Relaxed surfaces of MgB2 (P6/mmm)

Miller indices refer to the conventional cell with roughly a = 3.1 Å, c = 3.5 Å. A slab's termination, or an adsorbate's site, needn't be the most stable one. Unless it was free, the lattice is the bulk crystal's, which may come from another functional.

A (10-14) slab (52 B and 26 Mg atoms), relaxed in r2SCAN:
78
Lattice="6.1355 0 0 0 11.1928 0 0 0 25.1623" pbc="T T F"
Mg 0.001 0.225 7.308
B 1.529 4.275 7.422
B 4.595 4.274 7.422
B 3.062 3.96 7.601
B 6.13 3.982 7.591
Mg 1.505 8.839 7.985
Mg 4.631 8.84 7.983
B 0 2.304 8.327
B 3.069 2.264 8.298
B 1.541 1.479 8.597
B 4.596 1.478 8.591
Mg 6.135 6.101 8.846
Mg 3.068 6.084 8.864
B 1.548 10.995 9.093
B 4.586 10.994 9.09
B 3.068 10.095 9.328
B 0.001 10.099 9.368
Mg 1.531 3.615 9.791
Mg 4.605 3.614 9.79
B 0 8.396 9.845
B 3.068 8.391 9.795
B 1.53 7.519 10.103
B 4.606 7.519 10.103
Mg 3.069 1.119 10.508
Mg 6.135 1.132 10.534
B 4.602 5.859 10.75
B 1.533 5.86 10.75
B 0 5.026 11.09
B 3.068 5.022 11.087
Mg 1.532 9.785 11.282
Mg 4.604 9.785 11.28
B 0 3.365 11.691
B 3.068 3.363 11.687
B 1.534 2.505 11.977
B 4.601 2.501 11.967
Mg 3.068 7.238 12.12
Mg 6.135 7.248 12.116
B 1.534 0.832 12.465
B 4.601 0.829 12.454
B 3.068 11.148 12.697
B 0 11.15 12.708
Mg 1.533 4.742 13.042
Mg 4.603 4.732 13.047
B 0 9.479 13.196
B 3.068 9.474 13.185
B 1.533 8.617 13.475
B 4.602 8.614 13.471
Mg 3.07 2.194 13.88
Mg 6.133 2.194 13.882
B 1.533 6.957 14.075
B 4.602 6.954 14.072
B -0.001 6.12 14.413
B 3.069 6.12 14.412
Mg 4.603 10.847 14.629
Mg 1.532 10.86 14.654
B 3.072 4.461 15.059
B 6.131 4.46 15.059
B 4.602 3.584 15.318
B 1.534 3.588 15.367
Mg 3.07 8.365 15.372
Mg 6.133 8.365 15.373
B 1.533 1.885 15.834
B 4.601 1.881 15.795
B 0.015 0.985 16.073
B 3.053 0.984 16.069
Mg 1.534 5.896 16.299
Mg 4.602 5.879 16.317
B 0.006 10.502 16.571
B 3.061 10.501 16.566
B 4.602 9.675 16.835
B 1.533 9.716 16.864
Mg 3.097 3.141 17.177
Mg 6.106 3.14 17.179
B 1.539 8.02 17.561
B 4.607 7.997 17.571
B 0.007 7.706 17.741
B 3.073 7.705 17.74
Mg 4.601 0.562 17.854
